Relaxed structures from a DFT study of one Nb atom on free-standing monolayer 1H-MoS2 with one S vacancy in the upper face

They can include metastable forms and reference structures, such as a clean host or a free molecule. Learned potentials proposed many of the starting structures, and made any amorphous part.

A slab (Mo27NbS53, net moment 3 μB), relaxed in r2SCAN+rVV10:
81
Lattice="14.2758 8.2421 0 -14.2758 8.2421 0 0 0 17" pbc="T T F"
S -3.472 10.806 6.52
S 1.648 2.969 6.59
S -1.588 2.813 6.669
S -3.206 5.495 6.706
S 0.017 5.571 6.686
S 3.24 5.585 6.723
S -4.899 8.151 6.704
S -1.61 8.221 6.674
S 1.614 8.264 6.714
S 0.088 10.929 6.677
S 3.228 10.998 6.736
S 9.523 10.982 6.747
S 0.077 0.12 6.805
S 4.768 2.759 6.78
S -6.406 5.466 6.754
S 6.406 5.502 6.791
S -11.07 8.243 6.757
S -8.001 8.24 6.793
S 7.974 8.218 6.78
S 11.17 8.207 6.796
S 4.814 8.258 6.757
S -6.428 10.972 6.77
S 6.351 10.983 6.778
S -1.631 13.571 6.834
S 4.701 13.743 6.807
S -4.666 13.757 6.844
S 1.333 13.879 7.153
Mo -1.847 11.517 8.016
Mo -1.548 1.036 8.245
Mo 1.672 1.219 8.157
Mo 0.023 3.739 8.219
Mo -1.6 6.423 8.243
Mo -3.287 9.048 8.211
Mo -0.014 9.15 8.236
Mo -3.157 3.689 8.271
Mo 6.332 3.67 8.346
Mo 3.199 3.773 8.277
Mo -7.96 6.398 8.343
Mo -4.803 6.371 8.287
Mo 4.806 6.444 8.319
Mo 1.612 6.456 8.27
Mo -6.399 9.128 8.324
Mo 3.207 9.162 8.302
Mo 6.385 9.154 8.332
Mo 9.554 9.172 8.313
Mo -4.803 11.851 8.288
Mo 7.937 11.895 8.316
Mo -11.077 6.424 8.43
Mo 7.992 6.404 8.358
Mo -9.568 9.177 8.353
Mo 1.728 11.807 8.377
Mo 4.768 11.895 8.352
Mo -3.022 14.68 8.448
Mo -0.421 13.305 8.829
Nb 0.463 15.649 8.972
S -1.506 2.796 9.818
S 1.581 2.889 9.812
S -3.162 5.503 9.827
S -0.001 5.542 9.797
S -4.804 8.18 9.846
S -1.626 8.24 9.78
S 1.562 8.272 9.825
S -3.248 10.854 9.778
S -0.118 11.067 9.816
S -4.72 2.771 9.856
S 4.719 2.792 9.885
S -9.488 5.487 9.937
S -6.35 5.474 9.877
S 6.376 5.509 9.898
S 3.189 5.567 9.855
S -7.981 8.241 9.9
S 7.988 8.249 9.895
S -11.312 8.306 9.911
S 4.788 8.25 9.878
S 11.191 8.388 9.868
S 3.244 10.911 9.935
S -6.368 10.967 9.883
S 6.379 10.979 9.89
S -4.672 13.693 9.892
S 1.727 13.622 10.132
S -1.437 14.506 10.48

A slab (Mo27NbS53, net moment 3 μB), relaxed in r2SCAN+rVV10:
81
Lattice="14.2758 8.2421 0 -14.2758 8.2421 0 0 0 17" pbc="T T F"
S 13.422 8.712 6.115
Nb 0.815 16.005 7.157
S -1.614 2.856 7.603
S 11.02 8.202 7.633
S 1.639 13.69 7.632
S 1.614 2.702 7.695
S -3.179 5.515 7.734
S 0.018 5.526 7.707
S -11.071 8.228 7.664
S 7.922 8.225 7.745
S 0.003 10.958 7.749
S 9.5 10.991 7.722
S -4.774 13.703 7.726
S -1.562 13.714 7.694
S -6.337 5.491 7.768
S 3.19 5.469 7.759
S 6.351 5.476 7.769
S -7.909 8.236 7.771
S -4.751 8.238 7.774
S -1.58 8.243 7.754
S 1.607 8.23 7.757
S 4.775 8.218 7.773
S -9.495 10.99 7.767
S -6.336 10.973 7.773
S -3.162 10.976 7.756
S 3.199 10.953 7.759
S 6.354 10.971 7.767
S 4.788 13.717 7.756
Mo -1.48 0.907 8.935
Mo 0.011 3.646 9.2
Mo -3.161 3.652 9.25
Mo -3.148 14.643 9.222
Mo 0.059 14.599 9.232
Mo 3.172 3.629 9.308
Mo -7.925 6.403 9.323
Mo -4.746 6.401 9.322
Mo -1.575 6.399 9.289
Mo 1.597 6.392 9.301
Mo 4.767 6.387 9.327
Mo 7.949 6.397 9.306
Mo -12.707 9.127 9.26
Mo -6.335 9.148 9.333
Mo 0.015 9.143 9.31
Mo 3.188 9.137 9.323
Mo 6.363 9.14 9.324
Mo -9.514 9.156 9.307
Mo -3.159 9.153 9.321
Mo 9.542 9.152 9.259
Mo -7.92 11.892 9.33
Mo -4.744 11.897 9.313
Mo -1.567 11.903 9.297
Mo 1.596 11.884 9.287
Mo 4.767 11.891 9.317
Mo 7.944 11.894 9.313
Mo 3.175 14.637 9.281
S -1.513 2.577 10.67
S 11.317 8.28 10.664
S -4.71 2.721 10.836
S 1.496 2.696 10.83
S -3.14 5.449 10.848
S 0.001 5.435 10.817
S -11.169 8.218 10.831
S -4.705 13.757 10.836
S -1.564 13.805 10.819
S 1.587 13.76 10.836
S -6.332 5.48 10.877
S 3.165 5.46 10.868
S 6.367 5.486 10.88
S -7.943 8.24 10.881
S -4.74 8.23 10.885
S -1.569 8.219 10.865
S 1.594 8.216 10.87
S 4.776 8.221 10.883
S 7.992 8.234 10.857
S -9.524 10.966 10.875
S -6.324 10.987 10.885
S -3.147 10.997 10.869
S 0.018 10.991 10.856
S 3.167 10.981 10.868
S 6.36 10.977 10.876
S 4.747 13.734 10.862

A slab (Mo27NbS53, net moment 3 μB), relaxed in r2SCAN+rVV10:
81
Lattice="14.2758 8.2421 0 -14.2758 8.2421 0 0 0 17" pbc="T T F"
S -1.609 12.859 6.241
S 11.113 8.21 7.289
S 0.043 0.172 7.382
S -1.612 2.786 7.44
S 1.63 2.831 7.44
S -3.305 10.877 7.416
S 0.123 10.884 7.412
S -4.778 2.76 7.485
S 4.756 2.761 7.534
S -9.48 5.491 7.499
S -6.337 5.498 7.513
S -3.181 5.492 7.503
S -0.002 5.497 7.504
S 3.169 5.519 7.523
S 6.287 5.494 7.529
S 9.396 5.506 7.482
S -4.79 8.211 7.509
S -1.6 8.207 7.489
S 1.602 8.216 7.507
S 4.745 8.248 7.524
S 7.885 8.236 7.511
S -11.02 8.257 7.484
S -7.928 8.25 7.527
S -6.4 10.978 7.515
S 3.184 11.004 7.509
S 6.335 10.993 7.511
Nb -1.303 14.671 7.535
S 1.479 13.846 7.626
Mo -1.586 11.833 8.752
Mo 12.657 9.165 8.904
Mo 1.654 0.974 8.967
Mo 0 3.638 9.025
Mo -3.175 3.652 9.041
Mo 10.856 6.549 9.048
Mo -3.196 9.134 9.037
Mo -0.001 9.136 9.033
Mo 9.519 9.162 9.013
Mo -4.787 11.912 9.016
Mo 1.579 11.891 9.044
Mo -6.348 3.666 9.059
Mo 3.172 3.693 9.073
Mo 6.321 3.671 9.093
Mo -11.015 6.392 9.085
Mo -7.911 6.41 9.077
Mo -4.754 6.398 9.076
Mo -1.595 6.395 9.061
Mo 1.577 6.406 9.077
Mo 4.729 6.423 9.095
Mo 7.855 6.405 9.084
Mo -9.507 9.171 9.086
Mo -6.35 9.15 9.08
Mo 3.165 9.166 9.073
Mo 6.33 9.17 9.073
Mo 4.764 11.918 9.074
Mo 0.54 15.194 9.398
S -1.444 13.916 9.902
S -0.079 11.037 10.494
S -3.102 11.055 10.479
S -1.555 2.653 10.554
S 1.562 2.709 10.593
S 4.742 2.758 10.649
S -9.463 5.492 10.648
S -6.329 5.484 10.633
S -3.162 5.464 10.624
S -0.016 5.458 10.608
S 9.454 5.46 10.645
S -11.157 8.237 10.621
S -7.928 8.244 10.645
S -4.748 8.242 10.629
S -1.596 8.244 10.601
S 1.562 8.252 10.622
S 4.744 8.266 10.64
S 7.941 8.263 10.608
S 11.145 8.296 10.592
S -6.329 10.994 10.616
S 3.151 10.998 10.621
S 6.347 10.997 10.628
S 9.516 10.967 10.593
S 3.144 5.504 10.652
S 6.299 5.499 10.66
S 1.718 13.708 10.759
